Relaxed surfaces of Ni2GeO4 (Fd-3m)

Miller indices refer to the conventional cell with roughly a = 8.2 Å. A slab's termination, or an adsorbate's site, needn't be the most stable one. Unless it was free, the lattice is the bulk crystal's, which may come from another functional.

A (100) slab (8 Ge, 16 Ni and 32 O atoms), relaxed in r2SCAN+U:
56
Lattice="5.826 0 0 0 5.826 0 0 0 30.4585" pbc="T T F"
O 1.462 1.6 6.903
O 1.462 4.226 6.903
Ni 2.176 0 7.126
Ge 1.488 2.913 7.988
O 2.907 0 9.013
O 3.013 2.913 9.012
O 5.812 2.913 9.033
O 5.812 0 9.116
Ni 4.422 1.419 9.103
Ni 4.422 4.408 9.103
Ge 1.446 0 10.087
O 1.493 1.462 11.105
O 4.388 1.453 11.127
Ni 0.029 2.913 11.1
Ni 2.943 2.913 11.09
O 1.493 4.365 11.105
O 4.388 4.373 11.127
Ge 4.394 0 12.153
O 0.028 0 13.166
O 2.94 0 13.174
Ni 1.486 1.461 13.169
O 0.024 2.913 13.168
O 2.945 2.913 13.169
Ni 1.486 4.365 13.169
Ge 4.397 2.913 14.197
Ni 0.028 0 15.226
Ni 2.941 0 15.23
O 1.485 1.46 15.232
O 4.398 1.46 15.225
O 1.485 4.366 15.232
O 4.398 4.366 15.225
Ge 1.484 2.913 16.261
O 0.027 0 17.284
O 2.941 0 17.292
Ni 4.399 1.461 17.29
O 0.031 2.913 17.288
O 2.937 2.913 17.29
Ni 4.399 4.365 17.29
Ge 1.481 0 18.304
O 1.475 1.453 19.33
O 1.475 4.373 19.33
O 4.405 1.463 19.352
Ni 0.031 2.913 19.367
Ni 2.941 2.913 19.36
O 4.405 4.363 19.352
Ge 4.358 0 20.369
O 2.901 0 21.343
O 5.82 0 21.436
Ni 1.511 1.42 21.356
O 0.103 2.913 21.445
O 2.901 2.913 21.431
Ni 1.511 4.406 21.356
Ge 4.406 2.913 22.471
Ni 5.101 0 23.33
O 4.389 1.599 23.556
O 4.389 4.227 23.556

A (100) slab (8 Ge, 16 Ni and 32 O atoms, net moment 2 μB), relaxed in r2SCAN+U with the first 21 atoms held:
56
Lattice="5.826 0 0 0 5.826 0 0 0 29.4311" pbc="T T F"
O 1.457 1.453 12.137
O 4.37 1.453 12.142
Ni 0 2.913 12.14
Ni 2.913 2.913 12.14
O 1.457 4.373 12.137
O 4.37 4.373 12.142
Ge 4.37 0 13.169
O 2.917 0 14.197
O 5.822 0 14.197
Ni 1.457 1.457 14.199
O 2.917 2.913 14.202
O 5.822 2.913 14.202
Ni 1.457 4.37 14.199
Ge 4.37 2.913 15.229
Ni 0 0 16.259
Ni 2.913 0 16.259
O 1.457 1.46 16.262
O 4.37 1.46 16.257
O 1.457 4.366 16.262
O 4.37 4.366 16.257
Ge 1.457 2.913 17.289
Ge 4.37 2.913 6.931
O 4.37 1.42 8.003
O 1.457 1.458 7.999
O 1.457 4.368 7.999
O 4.37 4.406 8.003
Ni 0.06 0 8.098
Ni 2.853 0 8.098
Ge 1.457 2.913 9.018
O 0.001 0 10.102
O 2.912 0 10.102
Ni 4.37 1.461 10.073
O 0.002 2.913 10.068
O 2.911 2.913 10.068
Ni 4.37 4.365 10.073
Ge 1.457 0 11.123
O 2.926 0 18.303
O 5.813 0 18.303
Ni 4.37 1.461 18.332
O 2.916 2.913 18.315
O 5.823 2.913 18.315
Ni 4.37 4.365 18.332
Ge 1.457 0 19.293
O 1.457 1.448 20.304
O 1.457 4.378 20.304
O 4.37 1.459 20.438
Ni 0.008 2.913 20.395
Ni 2.905 2.913 20.395
O 4.37 4.367 20.438
Ge 4.37 0 21.475
Ni 1.457 1.428 22.32
Ni 1.457 4.398 22.32
O 0.085 0 22.41
O 2.828 0 22.41
O 0.309 2.913 22.368
O 2.604 2.913 22.368

A (311) slab (20 Ge, 40 Ni and 80 O atoms), relaxed in r2SCAN+U:
140
Lattice="10.091 0 0 -3.3637 11.156 0 0 0 26.4011" pbc="T T F"
Ni 0.933 10.93 7.322
O 4.345 4.205 7.483
O 3.442 7.279 7.483
O 5.048 1.477 7.567
O -0.776 4.322 7.573
O -2.485 9.898 7.588
O 2.503 9.932 7.568
O 0.184 1.598 7.78
O -1.471 7.133 7.766
Ni 4.695 5.976 8.1
Ni 6.659 0.493 8.218
Ge 7.821 3.899 8.245
Ge 6.113 9.42 8.248
Ni 1.626 0.521 8.288
Ni 0.882 3.314 8.271
Ni 0.049 6.088 8.269
Ni -0.874 8.824 8.277
Ge 4.257 2.823 8.47
Ge 2.589 8.372 8.469
O 2.591 2.263 8.818
O 7.557 2.258 8.779
O 6.698 5.087 8.793
O 5.879 7.807 8.799
O 0.894 7.911 8.812
O 5.02 10.666 8.781
O 1.657 5.06 8.85
O -0.058 10.632 8.895
Ni 9.295 1.295 9.438
Ni 7.599 6.835 9.409
O 0.845 0.223 10.149
O 5.871 0.251 10.077
O 5.076 3.025 10.084
O -0.016 3.066 10.141
O -0.842 5.803 10.137
O 4.174 5.819 10.054
O -1.695 8.647 10.144
O 3.386 8.653 10.083
Ge 2.482 5.309 10.358
Ge 0.835 10.903 10.441
Ni 1.691 2.041 10.699
Ni 6.722 2.018 10.724
Ni 5.856 4.823 10.688
Ni 0.01 7.6 10.691
Ni 5.021 7.575 10.692
Ni 4.192 10.406 10.727
Ge -0.825 4.317 11.094
Ge -2.511 9.888 11.105
O 3.358 1.007 11.343
O 8.403 1.012 11.33
O 2.52 3.806 11.331
O 7.567 3.804 11.314
O 1.683 6.59 11.324
O 6.712 6.586 11.316
O 0.834 9.383 11.337
O 5.884 9.377 11.312
Ni 4.208 2.797 11.922
Ni 2.532 8.363 11.917
O 0.833 1.772 12.572
O 5.888 1.769 12.59
O 0.002 4.564 12.634
O 5.048 4.57 12.58
O 4.209 7.349 12.582
O -0.851 7.351 12.567
O -1.679 10.143 12.639
O 3.361 10.149 12.593
Ge 9.247 1.269 12.885
Ge 7.558 6.84 12.86
Ni 2.518 0.764 13.218
Ni 1.681 3.55 13.201
Ni 6.727 3.551 13.201
Ni 0.848 6.335 13.185
Ni 0 9.128 13.201
Ni 5.046 9.128 13.201
Ge 5.898 0.26 13.542
Ge 4.208 5.831 13.518
O 3.362 2.536 13.768
O 8.407 2.529 13.822
O 2.531 5.328 13.831
O 7.567 5.332 13.812
O 1.68 8.113 13.762
O 6.732 8.106 13.81
O 0.852 10.906 13.835
O 5.883 10.907 13.819
Ni -0.844 4.302 14.48
Ni -2.531 9.892 14.486
O 1.682 0.508 15.077
O 6.744 0.514 15.086
O 0.844 3.294 15.071
O 5.888 3.297 15.088
O 0.006 6.091 15.058
O 5.051 6.088 15.073
O -0.833 8.873 15.066
O 4.209 8.879 15.09
Ge 4.189 2.784 15.308
Ge 2.512 8.369 15.296
Ni 7.601 2.277 15.715
Ni 1.671 5.059 15.705
Ni 6.731 5.084 15.678
Ni 5.902 7.849 15.675
Ni -0.01 10.656 15.714
Ni 5.07 10.682 15.708
Ge 0.883 1.79 16.042
Ge -0.833 7.352 15.96
O 4.206 1.299 16.265
O 9.282 1.28 16.346
O 3.381 4.035 16.263
O 8.378 4.074 16.319
O 7.586 6.85 16.325
O 2.516 6.878 16.25
O 1.698 9.609 16.258
O 6.706 9.602 16.32
Ni 5.856 0.266 16.994
Ni 4.153 5.808 16.968
O 0.057 7.621 17.508
O 1.708 2.037 17.55
O 6.755 2.016 17.61
O 0.775 4.837 17.584
O 5.895 4.845 17.622
O 5.072 7.589 17.621
O -0.891 10.343 17.591
O 4.215 10.449 17.602
Ge -0.891 4.274 17.931
Ge -2.586 9.884 17.933
Ni 3.318 1.014 18.132
Ni 2.482 3.781 18.132
Ni 1.743 6.579 18.119
Ge 3.98 8.837 18.15
Ni 0.877 9.425 18.123
Ge 5.631 3.204 18.152
Ni 6.802 6.608 18.184
Ni 8.759 1.122 18.3
O 3.178 5.5 18.629
O 1.473 11.118 18.635
O 4.141 2.778 18.831
O -1.687 5.613 18.84
O -2.505 8.326 18.839
O 2.491 8.357 18.816
O 9.117 2.891 18.918
O 6.651 10.977 18.919
Ni -0.943 7.316 19.077

A (210) slab (12 Ge, 24 Ni and 48 O atoms), relaxed in r2SCAN+U with the first 34 atoms held:
84
Lattice="8.2393 0 0 4.1196 9.2118 0 0 0 25.0341" pbc="T T F"
O 2.062 3.681 10.676
O 6.177 3.688 10.674
Ni 8.239 3.685 10.675
O 4.117 8.289 10.671
Ni 6.179 8.291 10.675
O 8.242 8.292 10.678
Ge 3.09 2.303 11.135
O 2.062 0.925 11.595
O 6.177 0.918 11.597
Ni 8.239 0.921 11.596
O 4.122 5.526 11.593
O 8.237 5.528 11.599
Ni 10.299 5.527 11.596
Ge 9.269 8.751 12.056
O 4.117 2.762 12.514
Ni 6.179 2.764 12.517
O 8.242 2.765 12.52
Ni 4.12 7.369 12.517
O 6.182 7.366 12.518
O 10.297 7.373 12.516
Ge 7.209 5.988 12.978
Ni 2.06 0 13.438
O 8.237 0.001 13.442
Ni 4.12 4.606 13.438
O 6.182 4.609 13.437
O 10.297 4.603 13.439
O 8.242 9.211 13.435
Ge 9.269 3.224 13.899
O 2.057 1.846 14.358
Ni 4.12 1.842 14.359
O 6.182 1.839 14.361
O 4.122 6.449 14.363
O 8.237 6.447 14.356
Ni 10.299 6.448 14.359
O 6.209 5.56 6.805
O 8.45 1.292 6.889
Ni 11.38 9.153 7.094
Ge 6.902 4.343 7.708
Ni 6.078 7.315 7.843
O 3.965 7.561 7.816
O 2.234 2.837 7.928
O 6.092 2.815 7.88
O 8.004 7.485 7.987
Ni 4.148 2.878 8.09
Ge 1.133 1.511 8.341
O 2.045 0.048 8.787
O 8.272 4.585 8.774
Ni 8.211 9.147 8.848
O 10.314 9.171 8.758
Ni 2.13 4.578 8.853
O 4.121 4.641 8.88
Ge 11.321 7.769 9.326
Ni 6.218 1.804 9.694
O 8.266 1.872 9.738
O 6.125 6.438 9.727
O 10.281 6.398 9.73
Ni 8.211 6.488 9.669
O 4.146 1.818 9.765
Ge 5.137 5.066 10.243
Ge 7.16 0.439 14.763
O 8.232 3.74 15.233
O 4.085 3.632 15.293
Ni 6.138 3.806 15.298
O 6.184 8.328 15.333
O 10.325 8.262 15.297
Ni 8.261 8.277 15.399
Ge 5.138 6.938 15.789
O 8.186 0.839 16.189
Ni 2.031 0.91 16.172
O 6.152 5.598 16.196
Ni 8.148 5.587 16.174
O 4.094 0.978 16.27
O 10.424 5.277 16.508
Ge 3.077 3.78 16.776
Ni 8.214 2.699 16.896
O 6.383 2.885 16.992
O 1.818 2.584 17.108
Ni 10.343 7.146 17.062
O 8.496 7.215 17.053
O 4.119 7.442 17.181
Ge 5.108 1.819 17.517
Ni 11.68 9.113 17.784
O 4.087 3.165 18.12
O 6.001 0.607 18.429

A (310) slab (16 Ge, 32 Ni and 64 O atoms), relaxed in r2SCAN+U:
112
Lattice="8.2393 0 0 0 13.0274 0 0 0 24.4019" pbc="T T F"
O 8.191 3.216 6.761
O 8.178 9.774 6.889
Ni 6.305 9.947 7.293
O 2.074 5.412 7.53
Ni 0.156 5.057 7.596
O 6.121 11.774 7.563
Ni 8.204 11.783 7.646
O 6.463 5.287 7.724
O 1.842 11.877 7.724
Ge 7.456 2.229 7.874
Ge 0.789 8.664 7.904
O 8.203 7.209 8.229
Ni 2.093 0.645 8.345
O 4.104 0.684 8.292
O 8.19 0.697 8.257
Ni 6.128 7.019 8.319
O 4.166 7.192 8.34
Ge 3.076 5.864 8.83
O 6.115 2.609 8.919
O 2.12 9.158 8.874
Ge 5.101 12.419 8.895
O 2.06 2.546 8.987
Ni 4.034 2.569 8.97
Ni 4.146 8.999 9.031
O 6.172 9.081 8.97
O 4.102 4.539 9.527
Ni 6.178 4.585 9.524
O 4.143 11.016 9.508
Ni 2.074 11.14 9.518
O 0.055 4.483 9.598
O 8.176 11.012 9.569
Ni 0.023 6.443 10.225
O 2.068 6.527 10.234
O 6.168 13.001 10.221
Ni 8.23 13.017 10.24
O 2.051 0.004 10.308
Ge 1.097 3.218 10.278
O 6.206 6.545 10.305
Ge 7.183 9.764 10.322
Ni 6.175 1.947 10.885
O 8.237 1.936 10.896
O 4.121 1.959 10.919
O 8.237 8.45 10.869
Ni 2.068 8.453 10.892
O 4.128 8.482 10.954
Ni 4.128 3.931 11.524
O 6.177 3.902 11.52
O 2.055 10.407 11.507
Ni 4.094 10.459 11.538
Ge 3.083 0.674 11.584
O 2.085 3.908 11.585
Ge 5.165 7.16 11.588
O 6.144 10.413 11.577
O 0 5.852 12.197
Ni 2.056 5.854 12.186
O 4.113 5.883 12.22
O 4.12 12.387 12.205
Ni 6.176 12.385 12.217
O 8.232 12.356 12.182
O 6.205 1.303 12.818
Ge 7.202 4.538 12.818
O 2.024 7.825 12.825
Ge 1.045 11.079 12.814
Ni 0.008 1.28 12.878
O 2.057 1.31 12.883
O 6.175 7.832 12.896
Ni 8.214 7.78 12.864
O 0.008 9.757 13.448
O 0.002 3.253 13.483
Ni 2.055 3.264 13.517
O 4.118 3.276 13.507
O 4.117 9.789 13.534
Ni 6.187 9.785 13.511
Ge 5.217 1.993 14.125
O 6.171 5.208 14.095
Ge 3.064 8.475 14.08
O 2.086 11.694 14.097
O 2.048 5.238 14.182
Ni 4.111 5.221 14.163
O 6.187 11.711 14.169
Ni 4.143 11.796 14.177
O 4.175 0.728 14.804
O 4.056 7.227 14.833
Ni 2.058 0.626 14.879
O 8.222 0.672 14.876
Ni 6.194 7.099 14.884
O 0.023 7.222 14.895
Ni 8.153 2.642 15.432
O 6.18 2.665 15.415
Ni 0.026 9.24 15.371
O 2.052 9.158 15.432
O 1.995 2.602 15.483
Ge 0.981 5.82 15.508
O 6.239 9.081 15.528
Ge 7.195 12.375 15.573
O 4.07 4.514 16.145
O 8.224 4.527 16.11
Ni 6.212 4.567 16.057
O 0.046 11.047 16.062
Ni 2.009 11.22 16.083
O 4.083 11.03 16.173
Ge 3.336 2.982 16.528
Ge 4.909 9.576 16.498
O 5.962 6.361 16.678
O 2.343 12.951 16.678
Ni 4.275 0.154 16.806
O 2.002 6.465 16.84
Ni 4.085 6.456 16.756
O 6.193 12.826 16.872
Ni 2.186 8.292 17.11
O 4.059 8.465 17.513
O 4.071 1.995 17.641
